Relaxed structures: 4H SiC(11-20) on R-3m B6O(01-12)

1 cell of SiC(11-20) on 2 of B6O(01-12), with [1-100] along [2-1-10]; the film is strained by +2.0% and +0.9% in the plane and −0.3% along its normal. The learned potential PET-MAD placed the film on the substrate, for up to three pairs of terminations. DFT then relaxed up to 6 Å on each side of the interface, with the rest of the substrate held and the rest of the film rigid, and the same atoms of each slab alone.

The interface (120 B, 48 C, 20 O and 48 Si atoms), relaxed in r2SCAN+rVV10:
236
Lattice="0 5.3727 0 -10.2609 0 0 0 0 50.4" pbc="T T F"
B -9.39 2.69 7.321
B -4.259 2.69 7.321
B -8.013 1.88 7.583
B -2.883 1.88 7.583
B -8.014 3.498 7.588
B -2.884 3.498 7.588
O -10.141 0.002 7.894
O -5.011 0.002 7.894
B -9.52 1.202 8.247
B -4.389 1.202 8.247
B -9.519 4.173 8.248
B -4.388 4.173 8.248
B -6.95 2.689 8.683
B -5.305 2.688 8.714
B -1.82 2.689 8.683
B -0.175 2.688 8.714
B -7.941 1.252 9.183
B -2.81 1.252 9.183
B -7.944 4.124 9.187
B -2.814 4.124 9.187
O -7.322 0 9.639
O -2.192 0 9.639
B -9.479 1.81 9.949
B -4.349 1.81 9.949
B -9.479 3.564 9.951
B -4.349 3.564 9.951
B -7.968 2.687 10.199
B -2.837 2.687 10.199
B -6.597 0 10.931
B -1.467 0 10.931
B -10.209 0.896 11.161
B -5.078 0.896 11.161
B -10.211 4.478 11.162
B -5.08 4.478 11.162
O -7.262 2.687 11.514
O -2.131 2.687 11.514
B -6.625 1.412 11.954
B -1.494 1.412 11.954
B -6.625 3.961 11.954
B -1.494 3.961 11.954
B -9.284 0 12.392
B -7.596 0 12.424
B -4.153 0 12.392
B -2.465 0 12.424
B -10.255 1.412 12.862
B -5.124 1.412 12.862
B -10.255 3.961 12.862
B -5.124 3.961 12.862
O -9.629 2.686 13.311
O -4.499 2.686 13.311
B -6.664 0.89 13.652
B -1.533 0.89 13.652
B -6.664 4.483 13.652
B -1.533 4.483 13.652
B -5.146 0 13.902
B -0.016 0 13.902
B -8.92 2.686 14.62
B -3.79 2.686 14.62
B -7.402 1.796 14.87
B -2.272 1.796 14.87
B -7.402 3.576 14.87
B -2.272 3.576 14.87
O -9.567 0 15.211
O -4.437 0 15.211
B -8.942 1.275 15.66
B -3.811 1.275 15.66
B -8.942 4.098 15.66
B -3.811 4.098 15.66
B -9.913 2.686 16.13
B -6.47 2.686 16.098
B -4.782 2.686 16.13
B -1.34 2.686 16.098
B -7.441 1.275 16.568
B -2.311 1.275 16.568
B -7.441 4.098 16.568
B -2.311 4.098 16.568
O -6.816 0 17.017
O -1.685 0 17.017
B -8.981 1.796 17.358
B -3.85 1.796 17.358
B -8.981 3.576 17.358
B -3.85 3.576 17.358
B -7.463 2.686 17.608
B -2.333 2.686 17.608
B -6.107 0 18.326
B -0.976 0 18.326
B -9.72 0.89 18.576
B -4.589 0.89 18.576
B -9.72 4.483 18.576
B -4.589 4.483 18.576
O -6.754 2.686 18.917
O -1.624 2.686 18.917
B -6.129 1.412 19.366
B -0.998 1.412 19.366
B -6.129 3.961 19.366
B -0.998 3.961 19.366
B -8.788 0 19.804
B -7.1 0 19.836
B -3.657 0 19.804
B -1.969 0 19.836
B -9.759 1.412 20.274
B -4.628 1.412 20.274
B -9.759 3.961 20.274
B -4.628 3.961 20.274
O -9.129 2.685 20.726
O -3.998 2.687 20.725
B -6.162 0.904 21.053
B -1.048 0.877 21.07
B -6.178 4.496 21.07
B -1.032 4.469 21.053
B -4.653 0.007 21.308
B -9.784 5.365 21.308
B -8.421 2.678 22.041
B -3.291 2.694 22.041
B -6.886 1.809 22.277
B -1.788 1.753 22.316
B -6.919 3.619 22.316
B -1.756 3.563 22.277
O -3.958 0.022 22.62
O -9.088 5.35 22.62
B -8.428 1.232 23.048
B -3.298 4.14 23.048
B -3.351 1.287 23.119
B -8.482 4.085 23.119
B -9.415 2.619 23.526
B -0.836 2.63 23.505
B -5.966 2.742 23.505
B -4.284 2.753 23.526
B -6.91 1.28 23.945
B -1.78 4.092 23.945
B -1.852 1.212 24.075
B -6.983 4.16 24.075
O -6.433 0.074 24.678
B -8.438 1.71 24.735
B -3.308 3.662 24.735
O -1.303 5.297 24.678
B -3.361 1.891 24.765
B -8.491 3.48 24.765
B -1.749 2.648 24.98
B -6.879 2.724 24.98
C -8.688 1.078 26.267
C -3.558 4.293 26.266
Si -6.852 0.822 26.409
C -6.141 2.516 26.375
Si -4.26 2.486 26.41
Si -9.39 2.885 26.41
C -1.01 2.855 26.375
Si -1.722 4.549 26.409
Si -9.368 0.098 27.74
Si -4.237 5.273 27.74
C -1.014 0.118 27.81
Si -1.688 1.866 27.844
Si -6.818 3.506 27.844
C -6.145 5.254 27.811
C -3.591 1.676 27.914
C -8.721 3.695 27.914
C -8.728 0.946 29.325
C -3.598 4.425 29.325
Si -6.807 0.867 29.352
C -6.153 2.641 29.376
Si -4.239 2.635 29.385
Si -9.369 2.736 29.385
C -1.023 2.731 29.376
Si -1.676 4.504 29.351
Si -9.363 0.02 30.872
C -1.022 0.019 30.882
C -3.591 1.764 30.912
Si -1.673 1.802 30.895
C -8.722 3.607 30.912
Si -6.803 3.569 30.895
C -6.153 5.352 30.882
Si -4.233 5.351 30.872
C -8.722 0.903 32.423
Si -6.799 0.901 32.423
Si -9.363 2.689 32.423
C -6.149 2.686 32.423
Si -4.233 2.683 32.422
C -1.018 2.685 32.423
C -3.591 4.466 32.422
Si -1.668 4.47 32.422
Si -9.363 0.003 33.955
C -6.149 -0.001 33.955
C -3.591 1.78 33.954
Si -1.668 1.784 33.954
C -8.722 3.59 33.955
Si -6.799 3.587 33.955
Si -4.233 5.369 33.954
C -1.018 5.371 33.955
C -8.722 0.903 35.487
Si -6.799 0.901 35.486
Si -9.363 2.689 35.487
C -6.149 2.686 35.487
Si -4.233 2.683 35.486
C -1.018 2.685 35.486
C -3.591 4.466 35.486
Si -1.668 4.47 35.486
Si -9.363 0.003 37.019
C -6.149 -0.001 37.018
C -3.591 1.78 37.017
Si -1.668 1.784 37.018
C -8.722 3.59 37.019
Si -6.799 3.587 37.018
Si -4.233 5.369 37.017
C -1.018 5.371 37.018
C -8.718 0.907 38.549
Si -6.797 0.9 38.55
Si -9.362 2.689 38.546
C -6.144 2.682 38.545
Si -4.231 2.681 38.546
C -1.014 2.687 38.547
C -3.587 4.464 38.547
Si -1.666 4.47 38.55
C -6.153 0.005 40.089
Si -4.234 0 40.062
C -3.593 1.786 40.073
Si -1.671 1.781 40.058
C -8.72 3.581 40.073
Si -6.798 3.588 40.058
Si -9.361 5.368 40.062
C -1.018 5.366 40.087
C -8.697 0.924 41.628
Si -9.353 2.68 41.642
C -6.126 2.667 41.63
Si -4.222 2.689 41.644
C -0.996 2.703 41.63
C -3.565 4.447 41.63
Si -6.793 0.905 41.669
Si -1.661 4.465 41.668
Si -4.356 0.174 42.896
Si -1.773 1.568 42.868
Si -6.903 3.798 42.871
Si -9.484 5.196 42.894
C -3.514 1.725 43.045
C -8.646 3.643 43.046
C -0.966 0.015 43.127
C -6.096 5.351 43.127

The strained slab of 4H SiC(11-20) alone (48 C and 48 Si atoms), relaxed in r2SCAN+rVV10:
96
Lattice="0 5.3727 0 -10.2609 0 0 0 0 30.24" pbc="T T F"
C -6.084 2.675 6.691
C -0.953 2.693 6.69
C -8.624 0.964 6.792
C -3.494 4.403 6.792
Si -9.464 2.527 6.909
Si -4.334 2.84 6.908
Si -6.879 1.106 6.956
Si -1.748 4.262 6.957
Si -9.337 0 8.194
C -0.982 0.014 8.211
C -3.556 1.756 8.198
Si -1.645 1.78 8.152
C -8.687 3.611 8.198
Si -6.776 3.588 8.153
C -6.112 5.354 8.211
Si -4.206 5.368 8.193
C -6.147 2.693 9.748
C -1.017 2.675 9.748
C -8.715 0.892 9.769
Si -6.792 0.902 9.77
Si -9.359 2.679 9.765
Si -4.229 2.688 9.765
C -3.585 4.475 9.769
Si -1.661 4.466 9.769
Si -9.354 0.002 11.293
C -3.581 1.778 11.287
Si -1.657 1.785 11.283
C -8.712 3.59 11.288
Si -6.788 3.581 11.283
C -6.139 5.368 11.293
Si -4.223 5.366 11.293
C -1.008 5.372 11.292
C -8.713 0.901 12.824
Si -6.79 0.899 12.824
Si -9.355 2.688 12.824
C -6.141 2.684 12.824
Si -4.224 2.681 12.823
C -1.01 2.683 12.823
C -3.582 4.465 12.823
Si -1.659 4.468 12.823
Si -9.355 0.001 14.356
C -3.582 1.778 14.355
Si -1.659 1.782 14.355
C -8.713 3.588 14.356
Si -6.79 3.586 14.355
C -6.141 5.371 14.356
Si -4.224 5.367 14.355
C -1.01 5.37 14.355
C -8.713 0.901 15.888
Si -6.79 0.899 15.887
Si -9.355 2.688 15.887
C -6.141 2.684 15.887
Si -4.224 2.681 15.886
C -1.01 2.683 15.887
C -3.582 4.465 15.886
Si -1.659 4.468 15.887
Si -9.355 0.001 17.419
C -3.582 1.778 17.418
Si -1.659 1.782 17.418
C -8.713 3.588 17.42
Si -6.79 3.586 17.419
C -6.141 5.371 17.419
Si -4.224 5.367 17.418
C -1.01 5.37 17.419
C -8.709 0.905 18.95
Si -9.353 2.687 18.947
C -6.136 2.681 18.945
Si -4.222 2.68 18.947
C -1.006 2.685 18.947
C -3.578 4.463 18.948
Si -6.788 0.898 18.95
Si -1.657 4.468 18.951
C -6.144 0.004 20.489
C -3.585 1.784 20.474
Si -1.663 1.779 20.459
C -8.712 3.58 20.473
Si -6.79 3.586 20.459
Si -9.353 5.367 20.463
Si -4.226 5.371 20.463
C -1.01 5.364 20.488
C -8.688 0.923 22.029
Si -9.344 2.678 22.043
C -6.117 2.666 22.031
Si -4.214 2.688 22.044
C -0.987 2.701 22.031
C -3.557 4.445 22.031
Si -6.784 0.904 22.07
Si -1.653 4.463 22.068
Si -4.348 0.172 23.297
Si -1.764 1.566 23.269
Si -6.895 3.797 23.271
Si -9.475 5.194 23.294
C -3.506 1.724 23.445
C -8.637 3.641 23.446
C -0.958 0.014 23.527
C -6.088 5.35 23.527
